Relaxed crystal structures

Mo9Se11 (P63/m), relaxed in r2SCAN:
{"group": "P6_3/m", "cell": {"a": 9.559, "c": 12.192}, "sites": [["Mo", "6h", 0.1789, 0.5007, 0.25], ["Mo", "12i", 0.1646, 0.6467, 0.0615], ["Se", "4f", "1/3", "2/3", 0.6031], ["Se", "6h", 0.0099, 0.6414, 0.25], ["Se", "12i", 0.0389, 0.3368, 0.0783]]}

Mo6Se7 (R3), relaxed in r2SCAN:
{"group": "R3", "cell": {"a": 9.48, "c": 11.51}, "sites": [["Mo", "9b", 0.0145, 0.1692, 0.3993], ["Mo", "9b", -0.0243, -0.1714, 0.5954], ["Se", "9b", 0.3293, 0.3007, 0.4154], ["Se", "9b", -0.3333, -0.2911, 0.5867], ["Se", "3a", 0, 0, 0.2247]]}

Mo24Se31 (R3), relaxed in r2SCAN:
{"group": "R3", "cell": {"a": 19.484, "c": 11.325}, "sites": [["Mo", "9b", -0.0087, -0.0827, 0.398], ["Mo", "9b", 0.01, 0.0853, 0.5917], ["Se", "9b", -0.1623, -0.1438, 0.4109], ["Se", "9b", 0.1603, 0.1414, 0.5906], ["Se", "3a", 0, 0, 0.2191], ["Mo", "9b", 0.4934, -0.0828, 0.3995], ["Mo", "9b", 0.582, 0.073, 0.399], ["Mo", "9b", 0.4254, 0.0057, 0.402], ["Mo", "9b", 0.5078, 0.0805, 0.6019], ["Mo", "9b", 0.4183, -0.076, 0.5989], ["Mo", "9b", 0.5739, -0.0105, 0.6025], ["Se", "9b", 0.3391, -0.1477, 0.4113], ["Se", "9b", 0.6464, -0.0154, 0.4184], ["Se", "9b", 0.5146, 0.1589, 0.4174], ["Se", "9b", 0.6599, 0.1438, 0.5858], ["Se", "9b", 0.3553, 0.0147, 0.5863], ["Se", "9b", 0.4842, -0.1633, 0.5846], ["Se", "9b", 0.4987, -0.0016, 0.2211], ["Se", "9b", 0.4994, -0.0012, 0.7802]]}

Mo13Se25 (R3), relaxed in r2SCAN:
{"group": "R3", "cell": {"a": 11.879, "c": 20.583}, "sites": [["Mo", "3a", 0, 0, 0.1667], ["Mo", "9b", 0.122, 0.1707, 0.4965], ["Mo", "9b", 0.7457, 0.6443, 0.499], ["Mo", "9b", 0.4346, 0.4097, 0.5004], ["Mo", "9b", 0.2804, 0.7947, 0.5011], ["Se", "3a", 0, 0, 0.4133], ["Se", "9b", 0.2283, 0.9208, 0.4185], ["Se", "9b", 0.7688, 0.0747, 0.4182], ["Se", "9b", 0.5382, 0.153, 0.4196], ["Se", "9b", 0.4604, 0.8454, 0.4205], ["Se", "9b", 0.2232, 0.9254, 0.5797], ["Se", "9b", 0.7759, 0.0746, 0.5794], ["Se", "9b", 0.5368, 0.1532, 0.5802], ["Se", "9b", 0.4612, 0.8472, 0.5818]]}

Mo6Se7 (P1), relaxed in r2SCAN:
{"group": "P1", "cell": {"a": 6.712, "b": 6.824, "c": 6.923, "alpha": 91.08, "beta": 99.02, "gamma": 93.14}, "sites": [["Mo", "1a", 0.414, 0.549, 0.22], ["Mo", "1a", 0.5739, 0.2367, 0.3857], ["Mo", "1a", 0.284, 0.4127, 0.5194], ["Mo", "1a", 0.6523, 0.4319, 0.7372], ["Mo", "1a", 0.506, 0.776, 0.5469], ["Mo", "1a", 0.7858, 0.5879, 0.4274], ["Se", "1a", 0.7218, 0.3928, 0.1078], ["Se", "1a", 0.4342, 0.1138, 0.7018], ["Se", "1a", 0.1448, 0.7344, 0.3698], ["Se", "1a", 0.6163, 0.8798, 0.2346], ["Se", "1a", 0.925, 0.2651, 0.5983], ["Se", "1a", 0.2167, 0.2254, 0.1902], ["Se", "1a", 0.8223, 0.7655, 0.7829]]}

Mo36Se43 (P3), relaxed in r2SCAN:
{"group": "P3", "cell": {"a": 9.558, "c": 24.327}, "sites": [["Mo", "3d", 0.1777, 0.497, 0.125], ["Mo", "3d", 0.1654, 0.6453, 0.0296], ["Mo", "3d", 0.16, 0.6422, 0.2143], ["Mo", "3d", 0.1791, 0.5008, 0.6237], ["Mo", "3d", 0.1646, 0.6463, 0.5291], ["Mo", "3d", 0.1645, 0.6467, 0.7181], ["Mo", "3d", 0.8211, 0.4981, 0.374], ["Mo", "3d", 0.8332, 0.3481, 0.2796], ["Mo", "3d", 0.8351, 0.3523, 0.4679], ["Mo", "3d", 0.8208, 0.4993, 0.8744], ["Mo", "3d", 0.8356, 0.3536, 0.7798], ["Mo", "3d", 0.8355, 0.3534, 0.9687], ["Se", "3d", 0.0078, 0.6379, 0.1248], ["Se", "3d", 0.0403, 0.336, 0.0381], ["Se", "3d", 0.0406, 0.3346, 0.2121], ["Se", "3d", 0.0098, 0.641, 0.6235], ["Se", "3d", 0.0393, 0.3364, 0.5377], ["Se", "3d", 0.039, 0.3367, 0.7098], ["Se", "3d", 0.9897, 0.3563, 0.3736], ["Se", "3d", 0.9673, 0.6619, 0.2865], ["Se", "3d", 0.9612, 0.6632, 0.4596], ["Se", "3d", 0.9903, 0.359, 0.8743], ["Se", "3d", 0.9609, 0.6633, 0.7882], ["Se", "3d", 0.9607, 0.6632, 0.9606], ["Se", "1b", "1/3", "2/3", 0.947], ["Se", "1b", "1/3", "2/3", 0.4462], ["Se", "1b", "1/3", "2/3", 0.8006], ["Se", "1c", "2/3", "1/3", 0.1971], ["Se", "1c", "2/3", "1/3", 0.5504], ["Se", "1c", "2/3", "1/3", 0.6974], ["Se", "1c", "2/3", "1/3", 0.0512]]}

Mo7Se8 (P-1), relaxed in r2SCAN:
{"group": "P-1", "cell": {"a": 6.827, "b": 6.8, "c": 6.92, "alpha": 98.89, "beta": 91.55, "gamma": 95.21}, "sites": [["Mo", "1d", 0.5, 0, 0], ["Mo", "2i", 0.4186, 0.5325, 0.2398], ["Mo", "2i", 0.5476, 0.2351, 0.4068], ["Mo", "2i", 0.2417, 0.4189, 0.5436], ["Se", "2i", 0.7259, 0.3535, 0.1038], ["Se", "2i", 0.3537, 0.1302, 0.7036], ["Se", "2i", 0.1303, 0.7132, 0.3828], ["Se", "2i", 0.2195, 0.1869, 0.1942]]}

Mo7Se8 (P-1), relaxed in r2SCAN:
{"group": "P-1", "cell": {"a": 6.896, "b": 6.816, "c": 13.703, "alpha": 97.1, "beta": 96.31, "gamma": 93.07}, "sites": [["Mo", "1d", 0.5, 0, 0], ["Mo", "1g", 0, 0.5, 0.5], ["Mo", "2i", 0.4262, 0.5276, 0.1205], ["Mo", "2i", 0.5594, 0.225, 0.2077], ["Mo", "2i", 0.2604, 0.3999, 0.2687], ["Mo", "2i", 0.6031, 0.4448, 0.3829], ["Mo", "2i", 0.4712, 0.7457, 0.2942], ["Mo", "2i", 0.7802, 0.5611, 0.2332], ["Se", "2i", 0.7239, 0.3444, 0.0556], ["Se", "2i", 0.6566, 0.8587, 0.1533], ["Se", "2i", 0.1371, 0.7015, 0.1874], ["Se", "2i", 0.2273, 0.1896, 0.0924], ["Se", "2i", 0.3052, 0.6381, 0.4363], ["Se", "2i", 0.3922, 0.1189, 0.3579], ["Se", "2i", 0.905, 0.2639, 0.323], ["Se", "2i", 0.821, 0.7738, 0.4055]]}

Mo7Se8 (P31), relaxed in r2SCAN:
{"group": "P3_1", "cell": {"a": 10.103, "c": 10.726}, "sites": [["Mo", "3a", 0.0036, 0.8142, 0.1667], ["Mo", "3a", 0.6878, 0.8213, 0.4179], ["Mo", "3a", 0.5168, 0.5207, 0.4285], ["Mo", "3a", 0.8136, 0.6415, 0.4279], ["Mo", "3a", 0.6634, 0.52, 0.6351], ["Mo", "3a", 0.8356, 0.8196, 0.6235], ["Mo", "3a", 0.5321, 0.6969, 0.6255], ["Se", "3a", 0.9876, 0.9339, 0.4054], ["Se", "3a", 0.396, 0.6959, 0.4232], ["Se", "3a", 0.6415, 0.3517, 0.4473], ["Se", "3a", 0.3696, 0.4077, 0.6387], ["Se", "3a", 0.9538, 0.6404, 0.625], ["Se", "3a", 0.7048, 0.9979, 0.6157], ["Se", "3a", 0.6834, 0.6639, 0.2268], ["Se", "3a", 0.6773, 0.7, 0.8261]]}

Mo24Se31 (P-1), relaxed in r2SCAN:
{"group": "P-1", "cell": {"a": 6.817, "b": 6.795, "c": 26.343, "alpha": 89.5, "beta": 97.79, "gamma": 92.95}, "sites": [["Se", "1a", 0, 0, 0], ["Mo", "2i", -0.2977, 0.1364, 0.0444], ["Mo", "2i", -0.0572, 0.0068, 0.1788], ["Mo", "2i", -0.1307, -0.1846, 0.0879], ["Mo", "2i", -0.2118, 0.3243, 0.135], ["Mo", "2i", -0.4287, -0.0211, 0.1254], ["Mo", "2i", 0.0798, 0.1618, 0.0961], ["Se", "2i", -0.3639, 0.1606, 0.2104], ["Se", "2i", -0.2611, -0.3186, 0.171], ["Se", "2i", -0.0854, 0.4574, 0.051], ["Se", "2i", -0.5599, 0.3097, 0.085], ["Se", "2i", 0.2112, -0.1659, 0.139], ["Se", "2i", 0.1396, 0.3345, 0.1821], ["Se", "2i", -0.4814, -0.2146, 0.0425], ["Mo", "2i", -0.1692, 0.0761, 0.302], ["Mo", "2i", 0.0583, -0.0384, 0.4385], ["Mo", "2i", -0.0177, -0.2412, 0.3479], ["Mo", "2i", -0.092, 0.279, 0.3926], ["Mo", "2i", -0.3132, -0.0721, 0.3833], ["Mo", "2i", 0.2026, 0.1089, 0.3572], ["Se", "2i", 0.1374, -0.0768, 0.272], ["Se", "2i", -0.2491, 0.1148, 0.4682], ["Se", "2i", -0.1458, -0.3661, 0.432], ["Se", "2i", 0.0358, 0.4036, 0.3086], ["Se", "2i", -0.4381, 0.2566, 0.3421], ["Se", "2i", 0.3279, -0.2191, 0.399], ["Se", "2i", 0.2548, 0.2912, 0.4421], ["Se", "2i", -0.3642, -0.2544, 0.2982]]}

Mo24Se31 (R3), relaxed in r2SCAN:
{"group": "R3", "cell": {"a": 9.768, "c": 45.264}, "sites": [["Mo", "9b", 0.0168, 0.1639, 0.0998], ["Mo", "9b", -0.0205, -0.1716, 0.1478], ["Se", "9b", 0.3242, 0.2869, 0.1028], ["Se", "9b", -0.3176, -0.2805, 0.1489], ["Se", "3a", 0, 0, 0.055], ["Mo", "9b", 0.0155, 0.1639, 0.3502], ["Mo", "9b", -0.0173, -0.1647, 0.4001], ["Se", "9b", 0.3209, 0.2897, 0.3541], ["Se", "9b", -0.3213, -0.2873, 0.397], ["Se", "3a", 0, 0, 0.3054], ["Se", "3a", 0, 0, 0.4451], ["Mo", "9b", 0.014, 0.1628, 0.6], ["Mo", "9b", -0.0142, -0.1631, 0.6503], ["Se", "9b", 0.3206, 0.2913, 0.6042], ["Se", "9b", -0.3204, -0.2906, 0.6462], ["Se", "3a", 0, 0, 0.5551], ["Se", "3a", 0, 0, 0.6952], ["Mo", "9b", 0.0126, 0.1621, 0.85], ["Mo", "9b", -0.0156, -0.1636, 0.8999], ["Se", "9b", 0.3205, 0.2925, 0.8526], ["Se", "9b", -0.3217, -0.2908, 0.8962], ["Se", "3a", 0, 0, 0.805], ["Se", "3a", 0, 0, 0.9446]]}
